Relaxed crystal structures

Hf3Si2 (P4/mbm), no spin, relaxed in r2SCAN:
{"group": "P4/mbm", "cell": {"a": 7.001, "c": 3.658}, "sites": [["Hf", "2a", 0, 0, 0], ["Hf", "4h", 0.1732, 0.6732, 0.5], ["Si", "4g", 0.3764, 0.8764, 0]]}
